Relaxed surfaces of CuCo3Ga4 (Im-3m)

Miller indices refer to the conventional cell with roughly a = 5.8 Å. A slab's termination, or an adsorbate's site, needn't be the most stable one. Unless it was free, the lattice is the bulk crystal's, which may come from another functional.

A (110) slab (6 Co, 2 Cu and 8 Ga atoms, net moment 4.6 μB), relaxed in r2SCAN+rVV10 with the first 8 atoms held:
16
Lattice="4.9817 0 0 -1.6606 4.6967 0 0 0 20.2413" pbc="T T F"
Ga 0.83 1.174 9.104
Co 3.321 1.174 9.104
Co 0 3.523 9.104
Ga 2.491 3.523 9.104
Co 0 0 11.138
Ga 2.491 0 11.138
Ga -0.83 2.348 11.138
Cu 1.661 2.348 11.138
Cu 0 0 7.004
Ga 2.491 0 6.984
Ga -0.83 2.348 6.984
Co 1.661 2.348 7.116
Co 3.316 1.178 13.075
Co 0.006 3.519 13.075
Ga 0.809 1.145 13.329
Ga 2.512 3.552 13.329

A (110) slab (6 Co, 2 Cu and 8 Ga atoms, net moment 3.9 μB), relaxed in r2SCAN+rVV10 with the first 8 atoms held:
16
Lattice="4.9817 0 0 -1.6606 4.6967 0 0 0 20.2413" pbc="T T F"
Ga 2.491 0 5.734
Ga -0.83 2.348 5.734
Cu 0 0 5.754
Co 1.661 2.348 5.866
Ga 0.83 1.174 7.854
Co 3.321 1.174 7.854
Co 0 3.523 7.854
Ga 2.491 3.523 7.854
Co 0 0 9.806
Ga 2.491 0 9.874
Ga -0.83 2.348 9.874
Cu 1.661 2.348 9.979
Co 3.315 1.179 11.809
Co 0.006 3.518 11.809
Ga 0.802 1.135 12.115
Ga 2.519 3.562 12.115

A (110) slab (6 Co, 2 Cu and 8 Ga atoms, net moment 4.5 μB), relaxed in r2SCAN+rVV10 with the first 8 atoms held:
16
Lattice="4.9817 0 0 -1.6606 4.6967 0 0 0 20.2413" pbc="T T F"
Ga 0.809 1.145 5.662
Ga 2.512 3.552 5.662
Co 3.316 1.178 5.916
Co 0.006 3.519 5.916
Co 0 0 7.854
Ga 2.491 0 7.854
Ga -0.83 2.348 7.854
Cu 1.661 2.348 7.854
Co 3.284 1.2 9.816
Co 0.037 3.497 9.816
Ga 0.797 1.127 9.928
Ga 2.524 3.57 9.928
Co 1.661 2.348 11.871
Ga 2.491 0 11.975
Ga -0.83 2.348 11.975
Cu 0 0 12.07

A (110) slab with H added as an adsorbate (6 Co, 2 Cu, 8 Ga and 1 H atoms, net moment 3.2 μB), relaxed in r2SCAN+rVV10 with the first 8 atoms held:
17
Lattice="4.9817 0 0 -1.6606 4.6967 0 0 0 20.2413" pbc="T T F"
Ga 2.491 0 5.734
Ga -0.83 2.348 5.734
Cu 0 0 5.754
Co 1.661 2.348 5.866
Ga 0.83 1.174 7.854
Co 3.321 1.174 7.854
Co 0 3.523 7.854
Ga 2.491 3.523 7.854
Ga -0.779 2.326 9.821
Co -1.61 4.669 9.886
Ga 0.874 4.653 9.861
Cu 1.724 2.302 10.021
Co 3.47 1.182 11.827
Co 0.069 3.348 11.847
Ga 0.999 0.996 12.159
Ga 2.531 3.555 12.152
H 4.148 2.351 12.866

A (110) slab with H added as an adsorbate (6 Co, 2 Cu, 8 Ga and 1 H atoms, net moment 3.8 μB), relaxed in r2SCAN+rVV10 with the first 8 atoms held:
17
Lattice="4.9817 0 0 -1.6606 4.6967 0 0 0 20.2413" pbc="T T F"
Ga 2.491 0 5.734
Ga -0.83 2.348 5.734
Cu 0 0 5.754
Co 1.661 2.348 5.866
Ga 0.83 1.174 7.854
Co 3.321 1.174 7.854
Co 0 3.523 7.854
Ga 2.491 3.523 7.854
Co 4.95 0.022 9.832
Ga 2.448 0.021 9.864
Ga 4.118 2.382 9.864
Cu 1.616 2.38 9.979
Co 3.226 1.242 11.828
Co -0.072 3.574 11.863
Ga 0.724 1.189 12.081
Ga 2.441 3.617 12.081
H 0.331 3.289 13.278

A (110) slab with H added as an adsorbate (6 Co, 2 Cu, 8 Ga and 1 H atoms, net moment 2.5 μB), relaxed in r2SCAN+rVV10 with the first 8 atoms held:
17
Lattice="4.9817 0 0 -1.6606 4.6967 0 0 0 20.2413" pbc="T T F"
Ga 0.809 1.145 5.662
Ga 2.512 3.552 5.662
Co 3.316 1.178 5.916
Co 0.006 3.519 5.916
Co 0 0 7.854
Ga 2.491 0 7.854
Ga -0.83 2.348 7.854
Cu 1.661 2.348 7.854
Co 3.299 1.19 9.846
Co 0.024 3.506 9.841
Ga 0.813 1.148 9.917
Ga 2.509 3.547 9.917
Co 1.658 2.35 11.873
Ga 2.483 0 11.984
Cu 4.971 0.007 11.984
Ga -0.833 2.356 11.984
H 1.718 2.309 13.354
